Relaxed point defects in Ag2HgSnTe4 (I-42m)

Each is one defect in a periodic cell, named by the atoms that it adds and removes. Nearby atoms may have rearranged, and its site needn't be the most stable one. Unless it was free, the lattice is the bulk crystal's, which may come from another functional.

Ag in place of one Te atom (Ag13Hg6Sn6Te23, charge +1), relaxed in r2SCAN+rVV10:
48
Lattice="3.2163 -9.6488 -6.4413 3.2163 9.6488 -6.4413 9.6488 -3.2163 6.4413" pbc="T T T"
Ag 6.364 -3.284 -9.563
Ag 8.207 1.791 -8.279
Te 8.04 -4.879 -8.106
Te 4.921 -1.523 -8.075
Te 11.189 -1.521 -8.063
Te 4.893 4.737 -8.053
Sn 6.668 0.219 -6.684
Sn 6.432 -6.439 -6.461
Hg 3.233 -3.152 -6.452
Hg 9.591 -3.239 -6.364
Hg 3.224 3.105 -6.36
Sn 6.436 6.415 -6.428
Te 7.971 -1.499 -4.853
Te 4.92 -4.817 -4.763
Te 11.324 -4.841 -4.774
Te 14.379 -1.655 -4.779
Te 4.902 1.439 -4.844
Te 11.262 1.555 -4.765
Te 4.743 7.917 -4.775
Te 7.997 -7.95 -4.707
Te 7.978 4.809 -4.73
Ag 3.098 -6.317 -3.475
Ag 6.49 -9.788 -3.449
Ag 6.357 3.126 -3.266
Ag 9.714 -6.406 -3.207
Ag 6.444 -3.105 -3.225
Ag 3.207 -0.044 -3.234
Ag 9.593 -0.02 -3.208
Ag 12.839 -3.253 -3.116
Ag 12.885 3.133 -3.143
Ag 9.565 6.439 -3.128
Te 11.284 -8.062 -1.674
Te 8.061 -4.769 -1.744
Te 1.649 1.635 -1.699
Te 8.016 1.62 -1.656
Te 11.218 4.778 -1.668
Te 4.777 -1.625 -1.633
Te 11.174 -1.646 -1.648
Sn 9.674 -9.619 -0.019
Sn 9.621 -3.23 0.034
Hg 0.024 0.019 -0.038
Sn 9.638 3.176 -0.001
Hg 6.568 -6.278 0.094
Hg 6.427 -0.016 0.051
Te 11.19 -4.829 1.69
Te 8.025 -1.683 1.72
Te 11.244 1.613 1.66
Ag 9.65 -0.018 3.179

Ag in place of one Te atom (Ag13Hg6Sn6Te23, charge -1), relaxed in r2SCAN+rVV10:
48
Lattice="3.2163 -9.6488 -6.4413 3.2163 9.6488 -6.4413 9.6488 -3.2163 6.4413" pbc="T T T"
Ag 6.462 -3.116 -9.561
Te 8.128 -4.76 -8.133
Hg 8.101 1.602 -8.073
Te 4.874 -1.541 -7.967
Te 11.178 -1.438 -8.047
Te 4.979 4.773 -8.045
Sn 6.483 -6.377 -6.583
Hg 16.045 -3.165 -6.372
Hg 9.601 -3.102 -6.283
Sn 6.579 0.04 -6.298
Sn 12.818 0.081 -6.306
Hg 3.31 3.134 -6.338
Sn 6.478 6.392 -6.276
Te 8.265 -7.874 -5.004
Te 4.959 -4.635 -5.005
Te 11.151 1.702 -4.879
Te 8.169 4.758 -4.892
Te 11.291 -4.784 -4.657
Te 14.486 -1.501 -4.658
Te 4.884 8.123 -4.697
Te 4.87 1.538 -4.601
Te 7.954 -1.67 -4.489
Ag 6.652 -9.455 -3.455
Ag 3.436 -6.25 -3.387
Ag 6.53 3.3 -3.266
Ag 6.429 -6.461 -3.209
Ag 9.728 0.049 -3.238
Ag 12.917 -3.168 -3.09
Ag 3.217 -0.058 -3.109
Ag 12.78 3.034 -3.082
Ag 9.481 6.449 -3.143
Ag 9.472 -6.206 -3.042
Ag 6.569 -3.553 -2.933
Te 11.135 -8.076 -1.695
Te 4.8 -1.761 -1.651
Te 1.598 1.645 -1.671
Te 8.113 1.683 -1.659
Te 11.226 -1.596 -1.587
Te 11.193 4.828 -1.616
Te 7.891 -5.077 -1.079
Hg 6.684 -0.268 -0.179
Hg 12.556 -6.206 -0.141
Sn 9.649 -3.246 0.045
Sn 9.632 3.249 0.1
Te 11.325 1.708 1.698
Te 11.145 -4.821 1.842
Te 8.101 -1.674 1.799
Ag 9.686 0.097 3.21

Ag in place of one Te atom (Ag13Hg6Sn6Te23, charge -3), relaxed in r2SCAN+rVV10:
48
Lattice="3.2163 -9.6488 -6.4413 3.2163 9.6488 -6.4413 9.6488 -3.2163 6.4413" pbc="T T T"
Te 8.06 -1.376 -11
Ag 6.455 -3.089 -9.504
Ag 7.169 0.758 -9.21
Te 8.107 -4.851 -8.145
Te 11.327 -1.537 -8.073
Te 4.896 4.946 -8.021
Te 4.741 -1.668 -7.87
Sn 6.565 0.147 -6.569
Sn 6.498 -6.405 -6.452
Hg 9.6 -3.077 -6.409
Hg 3.341 3.181 -6.387
Hg 3.219 9.635 -6.442
Sn 12.692 0.091 -6.047
Sn 6.575 6.296 -6.033
Te 10.83 1.991 -5.056
Te 8.449 4.406 -5.039
Te 8.215 -7.877 -4.812
Te 5.018 -4.711 -4.803
Te 11.344 -4.722 -4.727
Te 7.994 -1.497 -4.703
Te 4.904 1.534 -4.691
Te 14.704 -1.587 -4.57
Ag 9.758 0.163 -3.294
Ag 12.686 3.048 -3.281
Ag 6.609 3.288 -3.328
Ag 9.517 6.303 -3.295
Ag 6.691 -9.436 -3.172
Ag 3.369 -6.148 -3.167
Ag 3.23 -0.05 -3.165
Ag 9.743 -6.268 -3.083
Ag 12.985 -3.174 -3.079
Ag 6.571 -3.171 -3.02
Te 11.254 -1.541 -1.66
Te 1.649 1.664 -1.651
Te 11.085 -8.196 -1.578
Hg 5.797 -7.097 -1.556
Te 4.734 -1.721 -1.552
Te 8.095 1.65 -1.591
Te 11.22 4.8 -1.622
Te 8.01 -4.89 -1.466
Hg 12.66 -6.529 0.027
Sn 9.668 -3.224 -0.022
Hg 6.483 -0.122 -0.036
Sn 9.659 3.238 0.102
Te 8.1 -1.681 1.741
Te 11.322 1.696 1.735
Te 11.156 -4.81 1.773
Ag 9.653 0.068 3.237

Ag in place of one Sn atom (Ag13Hg6Sn5Te24, charge -3), relaxed in r2SCAN+rVV10:
48
Lattice="3.2163 -9.6488 -6.4413 3.2163 9.6488 -6.4413 9.6488 -3.2163 6.4413" pbc="T T T"
Hg 6.406 0.017 -12.817
Ag 6.408 -3.214 -9.627
Te 4.917 -1.495 -8.161
Te 8.022 -4.83 -8.094
Te 11.236 -1.624 -8.113
Te 7.946 1.509 -8.143
Te 4.811 4.838 -8.081
Hg 3.361 -3.099 -6.607
Hg 9.567 3.078 -6.611
Sn 12.832 -0.039 -6.459
Sn 6.423 -6.396 -6.443
Ag 6.446 -0.03 -6.433
Sn 6.434 6.412 -6.446
Hg 9.504 -3.133 -6.287
Hg 3.323 3.075 -6.26
Te 8.032 -7.999 -4.803
Te 11.284 -4.852 -4.809
Te 4.822 -4.827 -4.797
Te 11.283 1.576 -4.797
Te 8.044 4.832 -4.808
Te 4.867 8 -4.754
Te 14.42 -1.554 -4.721
Te 7.964 -1.531 -4.725
Te 4.925 1.497 -4.734
Ag 6.388 3.237 -3.268
Ag 6.441 -9.606 -3.21
Ag 3.247 -6.409 -3.169
Ag 9.655 -6.412 -3.213
Ag 6.468 -3.241 -3.237
Ag 12.837 -3.243 -3.192
Ag 3.201 0.034 -3.226
Ag 9.666 -0.037 -3.245
Ag 12.858 3.212 -3.225
Te 4.79 -1.65 -1.695
Te 8.073 1.653 -1.742
Te 11.208 -8.068 -1.632
Te 8.072 -4.8 -1.62
Te 11.266 -1.593 -1.639
Te 1.603 1.639 -1.64
Te 11.219 4.795 -1.648
Hg 6.445 0.021 -0.057
Sn 9.705 -3.22 -0.01
Sn 9.625 3.183 0.004
Te 8.081 -1.636 1.642
Te 11.244 1.64 1.642
Te 11.256 -4.824 1.661
Ag 6.427 -3.211 3.212
Ag 9.636 0.029 3.219

Ag in place of one Sn atom (Ag13Hg6Sn5Te24, charge -2, atomic moments summing to 0.7 μB), relaxed in r2SCAN+rVV10:
48
Lattice="3.2163 -9.6488 -6.4413 3.2163 9.6488 -6.4413 9.6488 -3.2163 6.4413" pbc="T T T"
Hg 6.412 0.01 -12.824
Ag 6.403 -3.209 -9.652
Te 8.009 -4.812 -8.106
Te 11.227 -1.612 -8.11
Te 4.899 -1.518 -8.145
Te 7.946 1.513 -8.12
Te 4.825 4.821 -8.083
Hg 3.321 -3.12 -6.586
Hg 9.581 3.088 -6.606
Sn 6.425 -6.414 -6.448
Ag 6.429 -0.033 -6.444
Sn 12.834 -0.035 -6.45
Sn 6.435 6.403 -6.44
Hg 9.506 -3.112 -6.301
Hg 3.33 3.073 -6.289
Te 8.044 -7.99 -4.804
Te 4.841 -4.824 -4.812
Te 11.274 -4.841 -4.812
Te 11.283 1.577 -4.792
Te 8.049 4.829 -4.804
Te 4.874 8.006 -4.757
Te 14.431 -1.559 -4.728
Te 7.947 -1.507 -4.709
Te 4.934 1.489 -4.713
Ag 6.392 3.245 -3.254
Ag 6.44 -9.594 -3.217
Ag 3.261 -6.413 -3.189
Ag 9.664 -6.411 -3.206
Ag 12.843 -3.251 -3.203
Ag 6.455 -3.23 -3.225
Ag 3.196 0.029 -3.221
Ag 9.668 -0.033 -3.227
Ag 12.867 3.2 -3.222
Ag 9.635 6.442 -3.222
Te 4.776 -1.652 -1.687
Te 1.602 1.639 -1.654
Te 8.077 1.66 -1.72
Te 11.229 4.8 -1.66
Te 11.207 -8.08 -1.644
Te 8.073 -4.792 -1.64
Te 11.27 -1.613 -1.643
Hg 6.44 0.006 -0.052
Sn 9.687 -3.227 -0.001
Sn 9.638 3.203 -0.002
Te 8.078 -1.636 1.647
Te 11.248 1.632 1.642
Te 11.253 -4.822 1.659
Ag 9.638 0.026 3.214

Hg in place of one Te atom (Ag12Hg7Sn6Te23, charge -2), loosely relaxed in r2SCAN+rVV10:
48
Lattice="3.2163 -9.6488 -6.4413 3.2163 9.6488 -6.4413 9.6488 -3.2163 6.4413" pbc="T T T"
Ag 6.401 -3.027 -9.486
Hg 7.741 1.377 -9.378
Te 7.987 -4.815 -8.082
Te 11.137 -1.619 -8.016
Te 4.803 -1.514 -7.892
Te 4.8 4.794 -7.946
Hg 9.028 2.583 -7.051
Sn 6.678 0.301 -6.598
Sn 6.419 -6.411 -6.414
Hg 16.037 -3.216 -6.367
Sn 12.719 -0.015 -6.323
Sn 6.449 6.34 -6.276
Hg 9.422 -3.162 -6.232
Hg 3.226 3.058 -6.204
Te 8.248 -7.8 -4.814
Te 5.017 -4.629 -4.802
Te 11.187 1.718 -4.845
Te 8.148 4.753 -4.814
Te 11.318 -4.737 -4.702
Te 14.469 -1.506 -4.707
Te 4.881 8.075 -4.705
Te 7.894 -1.482 -4.639
Te 4.904 1.505 -4.632
Ag 6.87 -9.72 -3.542
Ag 3.064 -5.933 -3.495
Ag 9.707 0.054 -3.237
Ag 6.44 3.304 -3.211
Ag 9.563 6.465 -3.177
Ag 12.943 -3.154 -3.089
Ag 3.18 -0.024 -3.138
Ag 12.822 3.122 -3.135
Ag 9.709 -6.202 -2.986
Ag 6.587 -3.22 -2.923
Te 11.13 -8.164 -1.613
Te 4.723 -1.677 -1.581
Te 11.226 -1.565 -1.597
Te 1.587 1.652 -1.606
Te 8.072 1.675 -1.636
Te 11.194 4.813 -1.622
Te 7.967 -4.926 -1.323
Hg 12.727 -6.408 -0.062
Sn 9.656 -3.233 0.021
Hg 6.477 -0.069 -0.023
Sn 9.617 3.243 0.086
Te 8.097 -1.628 1.734
Te 11.299 1.748 1.743
Te 11.179 -4.809 1.764
Ag 9.673 0.08 3.224

Hg in place of one Te atom (Ag12Hg7Sn6Te23, charge -1, atomic moments summing to 0.6 μB), relaxed in r2SCAN+rVV10:
48
Lattice="3.2163 -9.6488 -6.4413 3.2163 9.6488 -6.4413 9.6488 -3.2163 6.4413" pbc="T T T"
Ag 6.363 -3.151 -9.521
Hg 8.305 1.962 -8.835
Te 11.127 -1.528 -8.099
Te 8.006 -4.781 -8.045
Te 4.946 -1.411 -7.98
Te 4.847 4.725 -8.033
Sn 6.407 -6.406 -6.455
Sn 6.767 0.347 -6.534
Sn 12.821 0.005 -6.449
Hg 9.369 2.945 -6.394
Sn 6.396 6.395 -6.393
Hg 9.533 -3.106 -6.262
Hg 3.266 3.088 -6.222
Te 8.134 -7.892 -4.829
Te 4.901 -4.708 -4.841
Te 14.372 -1.628 -4.773
Te 4.753 7.999 -4.771
Te 11.287 -4.781 -4.723
Te 7.894 -1.535 -4.651
Te 11.259 1.53 -4.73
Te 7.958 4.83 -4.708
Te 4.883 1.466 -4.645
Ag 6.609 -9.744 -3.594
Ag 3.021 -6.174 -3.587
Ag 3.141 -0.064 -3.174
Ag 9.654 -0.061 -3.154
Ag 9.642 -6.307 -3.112
Ag 6.459 -3.272 -3.05
Ag 12.852 -3.211 -3.083
Ag 12.84 3.116 -3.105
Ag 6.351 3.224 -3.137
Ag 9.548 6.465 -3.14
Te 1.595 1.668 -1.684
Te 8.084 1.663 -1.66
Te 11.178 4.789 -1.659
Te 11.209 -8.033 -1.631
Te 4.751 -1.656 -1.621
Te 7.987 -4.876 -1.477
Te 11.224 -1.62 -1.537
Hg 12.87 -6.252 -0.083
Hg 12.842 -12.835 -0.03
Hg 6.478 -0.039 -0.027
Sn 9.616 -3.25 0.053
Sn 9.621 3.228 0.073
Te 11.155 -4.856 1.738
Te 8.036 -1.658 1.731
Te 11.253 1.679 1.724
Ag 9.6 0.057 3.21

Hg in place of one Sn atom (Ag12Hg7Sn5Te24, charge -2), relaxed in r2SCAN+rVV10:
48
Lattice="3.2163 -9.6488 -6.4413 3.2163 9.6488 -6.4413 9.6488 -3.2163 6.4413" pbc="T T T"
Hg 6.411 0.004 -12.829
Ag 6.416 -3.224 -9.656
Te 4.849 -1.56 -8.187
Te 7.991 1.557 -8.164
Te 8.008 -4.833 -8.101
Te 11.249 -1.613 -8.112
Te 4.815 4.847 -8.093
Hg 3.306 -3.149 -6.557
Hg 9.591 3.114 -6.552
Sn 12.84 -0.033 -6.452
Sn 6.425 -6.413 -6.444
Hg 6.428 -0.044 -6.43
Sn 6.433 6.411 -6.445
Hg 9.536 -3.157 -6.344
Hg 3.299 3.105 -6.326
Te 8.037 -8 -4.801
Te 11.275 -4.854 -4.809
Te 4.837 -4.834 -4.796
Te 11.296 1.583 -4.789
Te 8.047 4.848 -4.797
Te 4.871 7.999 -4.76
Te 8.018 -1.571 -4.694
Te 14.43 -1.558 -4.734
Te 4.881 1.559 -4.703
Ag 6.451 -9.622 -3.224
Ag 3.23 -6.4 -3.188
Ag 9.654 -6.415 -3.213
Ag 6.448 -3.242 -3.221
Ag 12.826 -3.224 -3.221
Ag 3.194 0.025 -3.212
Ag 9.679 0.002 -3.221
Ag 6.421 3.254 -3.24
Te 4.782 -1.65 -1.688
Te 8.069 1.653 -1.713
Te 11.218 4.795 -1.651
Te 11.204 -8.079 -1.649
Te 8.073 -4.802 -1.633
Te 11.25 -1.61 -1.645
Te 1.6 1.639 -1.642
Sn 9.689 -3.227 -0.005
Hg 6.44 0.003 -0.043
Sn 9.633 3.192 0.008
Te 8.087 -1.636 1.648
Te 11.241 1.628 1.639
Te 11.257 -4.814 1.662
Ag 9.647 -6.422 3.217
Ag 6.438 -3.202 3.218
Ag 9.643 0.023 3.217

Hg in place of one Sn atom (Ag12Hg7Sn5Te24, charge -1, atomic moments summing to 0.7 μB), relaxed in r2SCAN+rVV10:
48
Lattice="3.2163 -9.6488 -6.4413 3.2163 9.6488 -6.4413 9.6488 -3.2163 6.4413" pbc="T T T"
Hg 6.412 0.001 -12.831
Ag 6.41 -3.224 -9.672
Te 4.838 -1.58 -8.17
Te 7.996 1.568 -8.152
Te 8.004 -4.812 -8.106
Te 11.238 -1.604 -8.108
Te 4.825 4.829 -8.092
Hg 3.27 -3.172 -6.535
Hg 6.435 -0.041 -6.45
Hg 9.605 3.119 -6.54
Sn 6.422 -6.427 -6.448
Sn 12.839 -0.031 -6.444
Sn 6.436 6.403 -6.443
Hg 9.552 -3.147 -6.345
Hg 3.296 3.117 -6.334
Te 8.047 -7.991 -4.805
Te 11.275 -4.854 -4.805
Te 4.851 -4.828 -4.806
Te 11.297 1.58 -4.778
Te 8.05 4.845 -4.79
Te 4.873 8.001 -4.76
Te 8.012 -1.565 -4.689
Te 14.433 -1.564 -4.735
Te 4.886 1.561 -4.699
Ag 6.451 -9.615 -3.235
Ag 3.237 -6.404 -3.21
Ag 9.658 -6.415 -3.203
Ag 6.443 -3.235 -3.213
Ag 12.83 -3.234 -3.222
Ag 3.197 0.03 -3.213
Ag 9.674 -0.002 -3.211
Ag 6.416 3.258 -3.234
Te 11.201 -8.09 -1.658
Te 4.772 -1.651 -1.692
Te 1.599 1.633 -1.653
Te 8.068 1.655 -1.705
Te 11.232 4.804 -1.666
Te 8.069 -4.8 -1.644
Te 11.263 -1.617 -1.646
Sn 9.674 -3.231 0
Hg 6.431 -0.012 -0.04
Sn 9.643 3.211 -0.009
Te 8.085 -1.631 1.65
Te 11.231 1.631 1.643
Te 11.258 -4.807 1.66
Ag 9.659 -6.432 3.218
Ag 6.429 -3.196 3.222
Ag 9.644 0.018 3.22

Sn in place of one Te atom (Ag12Hg6Sn7Te23, charge -2), relaxed in r2SCAN+rVV10:
48
Lattice="3.2163 -9.6488 -6.4413 3.2163 9.6488 -6.4413 9.6488 -3.2163 6.4413" pbc="T T T"
Hg 6.463 -0.002 -12.75
Ag 6.451 -3.143 -9.644
Ag 6.339 3.337 -9.574
Sn 7.991 1.562 -8.56
Te 7.993 -4.863 -8.111
Te 11.31 -1.728 -8.134
Te 4.821 -1.583 -8.068
Te 4.703 4.907 -8.137
Hg 9.397 2.898 -6.661
Sn 6.586 0.107 -6.624
Sn 6.423 -6.438 -6.426
Hg 9.551 -3.169 -6.39
Sn 12.812 -0.086 -6.428
Hg 3.276 3.15 -6.391
Sn 6.383 6.353 -6.393
Te 8.094 -7.979 -4.795
Te 4.84 -4.854 -4.762
Te 11.285 -4.82 -4.764
Te 4.892 1.492 -4.786
Te 11.286 1.58 -4.816
Te 8.066 4.801 -4.805
Te 7.937 -1.565 -4.745
Te 14.486 -1.52 -4.713
Te 4.961 8.073 -4.685
Ag 9.655 0.008 -3.273
Ag 6.411 3.224 -3.273
Ag 6.619 -9.665 -3.17
Ag 9.667 -6.376 -3.153
Ag 6.433 -3.253 -3.166
Ag 12.892 -3.198 -3.206
Ag 3.224 0.003 -3.166
Te 11.232 -1.6 -1.669
Te 8.095 1.67 -1.706
Te 11.185 -8.108 -1.631
Te 8.04 -4.821 -1.582
Te 4.762 -1.678 -1.633
Te 1.609 1.63 -1.645
Te 11.254 4.823 -1.584
Hg 6.45 -0.004 -0.064
Hg 12.862 -6.436 -0.006
Sn 9.658 -3.214 -0.038
Sn 9.645 3.222 0.03
Te 11.237 -4.76 1.67
Te 8.109 -1.609 1.652
Te 11.269 1.664 1.679
Ag 9.57 -6.351 3.146
Ag 6.516 -3.275 3.148
Ag 9.664 0.043 3.235

Sn in place of one Te atom (Ag12Hg6Sn7Te23, charge -1, atomic moments summing to 0.6 μB), relaxed in r2SCAN+rVV10:
48
Lattice="3.2163 -9.6488 -6.4413 3.2163 9.6488 -6.4413 9.6488 -3.2163 6.4413" pbc="T T T"
Hg 6.431 -0.019 -12.844
Ag 6.425 -3.165 -9.61
Sn 8.004 1.582 -8.52
Te 8.002 -4.865 -8.118
Te 11.217 -1.615 -8.099
Te 4.815 4.838 -8.079
Te 4.814 -1.598 -8.046
Sn 6.548 0.094 -6.582
Hg 9.411 2.916 -6.632
Sn 6.43 -6.447 -6.447
Hg 9.551 -3.216 -6.366
Sn 12.811 -0.038 -6.413
Hg 3.239 3.135 -6.365
Sn 6.448 6.377 -6.397
Te 8.12 -7.948 -4.805
Te 4.911 -4.801 -4.789
Te 11.304 -4.826 -4.765
Te 14.455 -1.571 -4.75
Te 7.959 -1.546 -4.752
Te 4.896 1.511 -4.768
Te 11.293 1.61 -4.786
Te 8.081 4.825 -4.786
Te 4.879 8.012 -4.752
Ag 6.577 -9.665 -3.346
Ag 3.158 -6.289 -3.305
Ag 9.665 0.013 -3.255
Ag 6.429 3.236 -3.268
Ag 12.887 -3.21 -3.173
Ag 3.222 0.001 -3.189
Ag 12.852 3.221 -3.202
Ag 9.677 -6.356 -3.141
Ag 6.478 -3.217 -3.142
Te 11.226 -1.608 -1.659
Te 1.613 1.628 -1.663
Te 8.077 1.655 -1.701
Te 11.212 4.81 -1.655
Te 11.188 -8.115 -1.647
Te 8.046 -4.82 -1.568
Te 4.775 -1.657 -1.64
Hg 12.816 -6.446 -0.007
Sn 9.667 -3.23 -0.011
Hg 6.483 -0.032 -0.035
Sn 9.64 3.21 0.014
Te 11.23 -4.79 1.699
Te 8.102 -1.639 1.678
Te 11.262 1.665 1.676
Ag 6.419 -3.191 3.224
Ag 9.664 0.03 3.218

Sn in place of one Ag atom (Ag11Hg6Sn7Te24, charge +3), loosely relaxed in r2SCAN+rVV10:
48
Lattice="3.2163 -9.6488 -6.4413 3.2163 9.6488 -6.4413 9.6488 -3.2163 6.4413" pbc="T T T"
Ag 6.459 -3.235 -9.643
Te 7.979 -4.851 -8.063
Te 4.833 -1.657 -8.118
Te 11.256 -1.559 -8.114
Te 8.035 1.567 -8.054
Te 4.805 4.841 -8.069
Sn 6.492 -6.55 -6.446
Hg 9.667 -3.244 -6.441
Sn 6.309 -0.063 -6.401
Te 4.869 -4.801 -4.808
Te 11.368 -4.786 -4.787
Te 7.975 -1.609 -4.809
Te 14.436 -1.637 -4.835
Te 11.192 1.527 -4.772
Te 4.911 7.936 -4.751
Te 8.1 -8.001 -4.733
Te 4.863 1.612 -4.735
Te 8.031 4.834 -4.702
Ag 6.445 -9.617 -3.286
Ag 9.754 -6.38 -3.253
Ag 12.817 3.151 -3.31
Sn 3.209 -6.436 -3.231
Ag 6.407 -3.183 -3.156
Ag 9.54 -0.035 -3.205
Ag 3.193 0.072 -3.198
Ag 6.412 3.243 -3.151
Ag 9.654 6.443 -3.163
Ag 12.911 -3.207 -3.133
Te 11.256 -8.091 -1.723
Te 8.11 -4.789 -1.741
Te 11.161 -1.661 -1.723
Te 4.792 -1.559 -1.679
Te 8.048 1.646 -1.671
Te 1.58 1.686 -1.689
Te 11.248 4.76 -1.687
Sn 9.599 -9.563 -0.059
Hg 12.633 -6.309 -0.062
Hg 0.206 -0.195 -0.138
Sn 3.362 -3.2 0.018
Sn 9.62 -3.22 0.005
Hg 6.493 -0.013 0.024
Sn 9.647 3.201 -0.013
Hg 6.576 -6.228 0.083
Hg 12.693 -0.2 0.089
Te 11.28 1.672 1.648
Te 11.198 -4.748 1.732
Te 8.061 -1.663 1.688
Ag 9.665 0.026 3.103

Sn in place of one Hg atom (Ag12Hg5Sn7Te24, charge +2), relaxed in r2SCAN+rVV10:
48
Lattice="3.2163 -9.6488 -6.4413 3.2163 9.6488 -6.4413 9.6488 -3.2163 6.4413" pbc="T T T"
Ag 6.435 -3.193 -9.618
Ag 6.44 3.219 -9.613
Te 7.99 -4.884 -8.121
Te 4.834 -1.579 -8.112
Te 11.25 -1.616 -8.132
Te 7.996 1.572 -8.078
Te 4.806 4.843 -8.116
Sn 6.446 -6.403 -6.362
Hg 9.594 -3.228 -6.424
Sn 6.416 -0.029 -6.424
Hg 3.223 3.142 -6.438
Te 8.037 -8.015 -4.762
Te 11.278 -4.827 -4.757
Te 8.018 -1.575 -4.755
Te 14.474 -1.581 -4.797
Te 11.302 1.554 -4.767
Te 8.009 4.861 -4.754
Te 4.858 8.016 -4.789
Te 4.829 -4.841 -4.746
Te 4.864 1.571 -4.746
Ag 6.423 -9.62 -3.205
Ag 9.653 -6.417 -3.202
Ag 6.431 -3.205 -3.221
Ag 12.879 -3.207 -3.214
Ag 3.198 -0.011 -3.236
Ag 9.64 0.013 -3.212
Ag 6.437 3.214 -3.218
Te 11.249 -8.066 -1.701
Te 8.045 -4.801 -1.687
Te 4.805 -1.605 -1.691
Te 11.225 -1.629 -1.7
Te 1.611 1.624 -1.668
Te 8.078 1.654 -1.683
Te 11.203 4.785 -1.657
Sn 9.612 -9.619 -0.089
Sn 3.274 -3.263 -0.079
Hg 6.448 -6.432 0
Hg 12.861 -6.433 -0.004
Sn 9.663 -3.244 -0.038
Hg 6.451 -0.006 0.002
Sn 12.857 6.411 -0.015
Sn 9.602 3.151 0.097
Te 8.103 -1.645 1.63
Te 11.231 -4.798 1.655
Te 11.291 1.623 1.692
Ag 9.649 -6.416 3.198
Ag 6.45 -3.178 3.194
Ag 9.648 -0.004 3.185

Hg in place of one Ag atom (Ag31Hg17Sn16Te64, charge +1), relaxed in r2SCAN+rVV10:
128
Lattice="12.8651 12.8651 0 -12.8651 12.8651 0 0 12.8651 12.8826" pbc="T T T"
Sn 3.216 9.671 0.007
Sn 9.653 9.665 0.009
Hg -0.013 12.896 0.003
Hg 6.408 12.886 -0.001
Hg -6.412 19.318 0.006
Hg 0.012 19.308 0.006
Te 1.648 4.862 1.6
Te 11.205 14.441 1.611
Te -1.668 8.095 1.686
Te 4.779 8.064 1.668
Te -4.816 11.208 1.681
Te 1.617 11.229 1.671
Te 8.058 11.235 1.666
Te -8.066 14.485 1.67
Te -1.66 14.501 1.671
Te 4.771 14.5 1.667
Te -4.806 17.65 1.671
Te 1.618 17.642 1.674
Te 8.031 17.657 1.67
Te -1.656 20.922 1.672
Te 4.777 20.931 1.679
Te 1.628 24.049 1.681
Hg 0.005 3.221 3.222
Ag -3.227 6.424 3.186
Ag 6.439 9.641 3.204
Ag -0.001 9.661 3.228
Ag -9.641 12.841 3.181
Ag -3.207 12.85 3.205
Ag 3.221 12.855 3.214
Ag -6.409 16.058 3.219
Ag -0.007 16.064 3.224
Ag 6.409 16.072 3.214
Ag -3.207 19.277 3.22
Ag 3.218 19.274 3.206
Ag -0.009 22.477 3.231
Ag 6.423 22.501 3.24
Ag -3.211 25.713 3.24
Ag -9.628 19.303 3.252
Te 1.607 8.028 4.769
Te -1.563 11.29 4.771
Te 4.877 11.278 4.755
Te -4.821 14.431 4.767
Te 1.597 14.431 4.762
Te 8.003 14.423 4.753
Te -7.964 17.717 4.755
Te -1.559 17.711 4.766
Te 4.864 17.709 4.767
Te 11.23 17.731 4.837
Te -4.839 20.865 4.757
Te 1.6 20.858 4.765
Te 8.036 20.868 4.767
Te -1.577 24.121 4.768
Te 4.857 24.147 4.771
Te 1.659 27.282 4.824
Hg -3.218 9.689 6.433
Sn -6.433 12.883 6.434
Sn 0.004 12.881 6.447
Sn 6.426 12.866 6.444
Hg -3.211 16.11 6.437
Hg 3.206 16.088 6.432
Sn -6.426 19.323 6.447
Sn -0.009 19.317 6.443
Sn 6.427 19.313 6.431
Hg 3.208 22.513 6.435
Sn -0.041 25.73 6.443
Hg 3.244 9.693 6.456
Hg -9.563 16.177 6.501
Sn -12.832 19.335 6.452
Hg -3.242 22.507 6.453
Hg -3.306 28.88 6.503
Te 1.556 11.272 8.112
Te -1.603 14.433 8.109
Te 4.841 14.436 8.107
Te -4.877 17.71 8.107
Te 1.562 17.716 8.099
Te 7.987 17.732 8.123
Te -8.036 20.859 8.117
Te -1.593 20.875 8.118
Te 4.838 20.868 8.111
Te 11.259 20.861 8.108
Te -4.871 24.145 8.114
Te 7.986 24.149 8.11
Te 1.558 24.159 8.097
Te -1.597 27.298 8.136
Te 4.84 27.287 8.129
Te 1.553 30.573 8.128
Ag 0.003 16.071 9.623
Ag -3.223 19.284 9.642
Ag 3.211 19.284 9.642
Ag -9.647 25.706 9.643
Ag 9.635 25.719 9.648
Ag 6.427 16.085 9.657
Ag -6.425 22.491 9.653
Ag 0.018 22.508 9.655
Ag 6.438 22.498 9.651
Ag -3.225 25.711 9.68
Ag 3.208 25.708 9.677
Ag 0.004 28.932 9.689
Ag 6.446 28.923 9.657
Ag 3.216 32.14 9.679
Ag -3.221 32.156 9.685
Ag -0.004 35.355 9.654
Te 1.653 14.496 11.183
Te -1.618 17.648 11.187
Te 4.804 17.661 11.216
Te -4.775 20.919 11.205
Te 1.668 20.935 11.195
Te 8.086 20.939 11.213
Te -8.047 24.082 11.202
Te -1.614 24.079 11.213
Te 4.816 24.078 11.204
Te 11.236 24.081 11.196
Te -4.788 27.365 11.205
Te 1.656 27.357 11.215
Te 8.095 27.36 11.22
Te -1.62 30.52 11.216
Te 4.827 30.512 11.206
Te 1.654 33.793 11.211
Hg -0.091 19.409 12.813
Hg -12.784 25.666 12.825
Sn -3.231 16.129 12.875
Hg -6.455 19.337 12.87
Sn -9.635 22.519 12.875
Sn -3.23 22.534 12.875
Hg -6.409 25.724 12.87
Sn -9.629 28.923 12.871
Sn -3.221 28.956 12.877
Sn 3.219 28.968 12.877
